Relaxed structures from a DFT study of RuAl (Pm-3m); in compression along [111]

They can include metastable forms, forms that only their symmetry keeps from distorting, and reference structures, such as a clean host or a free molecule. Many lattices were held, and may come from another functional.

The crystal (RuAl), relaxed in r2SCAN with its compressive strain held at 0.8% and its other strains free:
{"group": "R-3m", "cell": {"a": 4.224, "c": 5.122}, "sites": [["Al", "3b", 0, 0, 0.5], ["Ru", "3a", 0, 0, 0]]}

The crystal (RuAl), relaxed in r2SCAN with its compressive strain held at 2% and its other strains free:
{"group": "R-3m", "cell": {"a": 4.237, "c": 5.06}, "sites": [["Al", "3b", 0, 0, 0.5], ["Ru", "3a", 0, 0, 0]]}

The crystal (RuAl), relaxed in r2SCAN with its compressive strain held at 4% and its other strains free:
{"group": "R-3m", "cell": {"a": 4.257, "c": 4.957}, "sites": [["Al", "3b", 0, 0, 0.5], ["Ru", "3a", 0, 0, 0]]}

The crystal (RuAl), relaxed in r2SCAN with its compressive strain held at 6% and its other strains free:
{"group": "R-3m", "cell": {"a": 4.278, "c": 4.853}, "sites": [["Al", "3b", 0, 0, 0.5], ["Ru", "3a", 0, 0, 0]]}

The crystal (RuAl), relaxed in r2SCAN with its compressive strain held at 8% and its other strains free:
{"group": "R-3m", "cell": {"a": 4.299, "c": 4.75}, "sites": [["Al", "3b", 0, 0, 0.5], ["Ru", "3a", 0, 0, 0]]}

The crystal (RuAl), relaxed in r2SCAN with its compressive strain held at 10% and its other strains free:
{"group": "R-3m", "cell": {"a": 4.321, "c": 4.647}, "sites": [["Al", "3b", 0, 0, 0.5], ["Ru", "3a", 0, 0, 0]]}

The crystal (RuAl), relaxed in r2SCAN with its compressive strain held at 12% and its other strains free:
{"group": "R-3m", "cell": {"a": 4.344, "c": 4.544}, "sites": [["Al", "3b", 0, 0, 0.5], ["Ru", "3a", 0, 0, 0]]}

The crystal (RuAl), relaxed in r2SCAN with its compressive strain held at 14% and its other strains free:
{"group": "R-3m", "cell": {"a": 4.369, "c": 4.44}, "sites": [["Al", "3b", 0, 0, 0.5], ["Ru", "3a", 0, 0, 0]]}

The crystal (RuAl), relaxed in r2SCAN with its compressive strain held at 16% and its other strains free:
{"group": "R-3m", "cell": {"a": 4.396, "c": 4.337}, "sites": [["Al", "3b", 0, 0, 0.5], ["Ru", "3a", 0, 0, 0]]}

The crystal (RuAl), relaxed in r2SCAN with its compressive strain held at 18% and its other strains free:
{"group": "R-3m", "cell": {"a": 4.427, "c": 4.234}, "sites": [["Al", "3b", 0, 0, 0.5], ["Ru", "3a", 0, 0, 0]]}

The crystal (RuAl), relaxed in r2SCAN with its compressive strain held at 20% and its other strains free:
{"group": "R-3m", "cell": {"a": 4.462, "c": 4.131}, "sites": [["Al", "3b", 0, 0, 0.5], ["Ru", "3a", 0, 0, 0]]}

The crystal (RuAl), relaxed in r2SCAN with its compressive strain held at 22% and its other strains free:
{"group": "R-3m", "cell": {"a": 4.497, "c": 4.027}, "sites": [["Al", "3b", 0, 0, 0.5], ["Ru", "3a", 0, 0, 0]]}

The crystal (RuAl), relaxed in r2SCAN with its compressive strain held at 24% and its other strains free:
{"group": "R-3m", "cell": {"a": 4.534, "c": 3.924}, "sites": [["Al", "3b", 0, 0, 0.5], ["Ru", "3a", 0, 0, 0]]}

The crystal (RuAl), relaxed in r2SCAN with its compressive strain held at 26% and its other strains free:
{"group": "R-3m", "cell": {"a": 4.567, "c": 3.821}, "sites": [["Al", "3b", 0, 0, 0.5], ["Ru", "3a", 0, 0, 0]]}

The crystal (RuAl), relaxed in r2SCAN with its compressive strain held at 28% and its other strains free:
{"group": "R-3m", "cell": {"a": 4.598, "c": 3.717}, "sites": [["Al", "3b", 0, 0, 0.5], ["Ru", "3a", 0, 0, 0]]}

The crystal (RuAl), relaxed in r2SCAN with its compressive strain held at 30% and its other strains free:
{"group": "R-3m", "cell": {"a": 4.632, "c": 3.614}, "sites": [["Al", "3b", 0, 0, 0.5], ["Ru", "3a", 0, 0, 0]]}

The crystal (RuAl), relaxed in PBEsol with its compressive strain held at 0.8% and its other strains free:
{"group": "R-3m", "cell": {"a": 4.218, "c": 5.115}, "sites": [["Al", "3b", 0, 0, 0.5], ["Ru", "3a", 0, 0, 0]]}

The crystal (RuAl), relaxed in PBEsol with its compressive strain held at 2% and its other strains free:
{"group": "R-3m", "cell": {"a": 4.231, "c": 5.053}, "sites": [["Al", "3b", 0, 0, 0.5], ["Ru", "3a", 0, 0, 0]]}

The crystal (RuAl), relaxed in PBEsol with its compressive strain held at 4% and its other strains free:
{"group": "R-3m", "cell": {"a": 4.251, "c": 4.95}, "sites": [["Al", "3b", 0, 0, 0.5], ["Ru", "3a", 0, 0, 0]]}

The crystal (RuAl), relaxed in PBEsol with its compressive strain held at 6% and its other strains free:
{"group": "R-3m", "cell": {"a": 4.272, "c": 4.847}, "sites": [["Al", "3b", 0, 0, 0.5], ["Ru", "3a", 0, 0, 0]]}

The crystal (RuAl), relaxed in PBEsol with its compressive strain held at 8% and its other strains free:
{"group": "R-3m", "cell": {"a": 4.293, "c": 4.744}, "sites": [["Al", "3b", 0, 0, 0.5], ["Ru", "3a", 0, 0, 0]]}

The crystal (RuAl), relaxed in PBEsol with its compressive strain held at 10% and its other strains free:
{"group": "R-3m", "cell": {"a": 4.314, "c": 4.641}, "sites": [["Al", "3b", 0, 0, 0.5], ["Ru", "3a", 0, 0, 0]]}

The crystal (RuAl), relaxed in PBEsol with its compressive strain held at 12% and its other strains free:
{"group": "R-3m", "cell": {"a": 4.337, "c": 4.537}, "sites": [["Al", "3b", 0, 0, 0.5], ["Ru", "3a", 0, 0, 0]]}

The crystal (RuAl), relaxed in PBEsol with its compressive strain held at 14% and its other strains free:
{"group": "R-3m", "cell": {"a": 4.361, "c": 4.434}, "sites": [["Al", "3b", 0, 0, 0.5], ["Ru", "3a", 0, 0, 0]]}

The crystal (RuAl), relaxed in PBEsol with its compressive strain held at 16% and its other strains free:
{"group": "R-3m", "cell": {"a": 4.388, "c": 4.331}, "sites": [["Al", "3b", 0, 0, 0.5], ["Ru", "3a", 0, 0, 0]]}

The crystal (RuAl), relaxed in PBEsol with its compressive strain held at 18% and its other strains free:
{"group": "R-3m", "cell": {"a": 4.417, "c": 4.228}, "sites": [["Al", "3b", 0, 0, 0.5], ["Ru", "3a", 0, 0, 0]]}

The crystal (RuAl), relaxed in PBEsol with its compressive strain held at 20% and its other strains free:
{"group": "R-3m", "cell": {"a": 4.451, "c": 4.125}, "sites": [["Al", "3b", 0, 0, 0.5], ["Ru", "3a", 0, 0, 0]]}

The crystal (RuAl), relaxed in PBEsol with its compressive strain held at 22% and its other strains free:
{"group": "R-3m", "cell": {"a": 4.484, "c": 4.022}, "sites": [["Al", "3b", 0, 0, 0.5], ["Ru", "3a", 0, 0, 0]]}

The crystal (RuAl), relaxed in PBEsol with its compressive strain held at 24% and its other strains free:
{"group": "R-3m", "cell": {"a": 4.52, "c": 3.919}, "sites": [["Al", "3b", 0, 0, 0.5], ["Ru", "3a", 0, 0, 0]]}

The crystal (RuAl), relaxed in PBEsol with its compressive strain held at 26% and its other strains free:
{"group": "R-3m", "cell": {"a": 4.553, "c": 3.816}, "sites": [["Al", "3b", 0, 0, 0.5], ["Ru", "3a", 0, 0, 0]]}

The crystal (RuAl), relaxed in PBEsol with its compressive strain held at 28% and its other strains free:
{"group": "R-3m", "cell": {"a": 4.584, "c": 3.712}, "sites": [["Al", "3b", 0, 0, 0.5], ["Ru", "3a", 0, 0, 0]]}

The crystal (RuAl), relaxed in PBEsol with its compressive strain held at 30% and its other strains free:
{"group": "R-3m", "cell": {"a": 4.615, "c": 3.609}, "sites": [["Al", "3b", 0, 0, 0.5], ["Ru", "3a", 0, 0, 0]]}

The crystal (RuAl), relaxed in RPBE with its compressive strain held at 0.8% and its other strains free:
{"group": "R-3m", "cell": {"a": 4.28, "c": 5.19}, "sites": [["Al", "3b", 0, 0, 0.5], ["Ru", "3a", 0, 0, 0]]}

The crystal (RuAl), relaxed in RPBE with its compressive strain held at 2% and its other strains free:
{"group": "R-3m", "cell": {"a": 4.292, "c": 5.127}, "sites": [["Al", "3b", 0, 0, 0.5], ["Ru", "3a", 0, 0, 0]]}

The crystal (RuAl), relaxed in RPBE with its compressive strain held at 4% and its other strains free:
{"group": "R-3m", "cell": {"a": 4.313, "c": 5.022}, "sites": [["Al", "3b", 0, 0, 0.5], ["Ru", "3a", 0, 0, 0]]}

The crystal (RuAl), relaxed in RPBE with its compressive strain held at 6% and its other strains free:
{"group": "R-3m", "cell": {"a": 4.334, "c": 4.918}, "sites": [["Al", "3b", 0, 0, 0.5], ["Ru", "3a", 0, 0, 0]]}

The crystal (RuAl), relaxed in RPBE with its compressive strain held at 8% and its other strains free:
{"group": "R-3m", "cell": {"a": 4.355, "c": 4.813}, "sites": [["Al", "3b", 0, 0, 0.5], ["Ru", "3a", 0, 0, 0]]}

The crystal (RuAl), relaxed in RPBE with its compressive strain held at 10% and its other strains free:
{"group": "R-3m", "cell": {"a": 4.377, "c": 4.708}, "sites": [["Al", "3b", 0, 0, 0.5], ["Ru", "3a", 0, 0, 0]]}

The crystal (RuAl), relaxed in RPBE with its compressive strain held at 12% and its other strains free:
{"group": "R-3m", "cell": {"a": 4.401, "c": 4.604}, "sites": [["Al", "3b", 0, 0, 0.5], ["Ru", "3a", 0, 0, 0]]}

The crystal (RuAl), relaxed in RPBE with its compressive strain held at 14% and its other strains free:
{"group": "R-3m", "cell": {"a": 4.425, "c": 4.499}, "sites": [["Al", "3b", 0, 0, 0.5], ["Ru", "3a", 0, 0, 0]]}

The crystal (RuAl), relaxed in RPBE with its compressive strain held at 16% and its other strains free:
{"group": "R-3m", "cell": {"a": 4.452, "c": 4.394}, "sites": [["Al", "3b", 0, 0, 0.5], ["Ru", "3a", 0, 0, 0]]}

The crystal (RuAl), relaxed in RPBE with its compressive strain held at 18% and its other strains free:
{"group": "R-3m", "cell": {"a": 4.483, "c": 4.29}, "sites": [["Al", "3b", 0, 0, 0.5], ["Ru", "3a", 0, 0, 0]]}

The crystal (RuAl), relaxed in RPBE with its compressive strain held at 20% and its other strains free:
{"group": "R-3m", "cell": {"a": 4.517, "c": 4.185}, "sites": [["Al", "3b", 0, 0, 0.5], ["Ru", "3a", 0, 0, 0]]}

The crystal (RuAl), relaxed in RPBE with its compressive strain held at 22% and its other strains free:
{"group": "R-3m", "cell": {"a": 4.552, "c": 4.081}, "sites": [["Al", "3b", 0, 0, 0.5], ["Ru", "3a", 0, 0, 0]]}

The crystal (RuAl), relaxed in RPBE with its compressive strain held at 24% and its other strains free:
{"group": "R-3m", "cell": {"a": 4.589, "c": 3.976}, "sites": [["Al", "3b", 0, 0, 0.5], ["Ru", "3a", 0, 0, 0]]}

The crystal (RuAl), relaxed in RPBE with its compressive strain held at 26% and its other strains free:
{"group": "R-3m", "cell": {"a": 4.624, "c": 3.871}, "sites": [["Al", "3b", 0, 0, 0.5], ["Ru", "3a", 0, 0, 0]]}

The crystal (RuAl), relaxed in RPBE with its compressive strain held at 28% and its other strains free:
{"group": "R-3m", "cell": {"a": 4.656, "c": 3.767}, "sites": [["Al", "3b", 0, 0, 0.5], ["Ru", "3a", 0, 0, 0]]}

The crystal (RuAl), relaxed in RPBE with its compressive strain held at 30% and its other strains free:
{"group": "R-3m", "cell": {"a": 4.689, "c": 3.662}, "sites": [["Al", "3b", 0, 0, 0.5], ["Ru", "3a", 0, 0, 0]]}
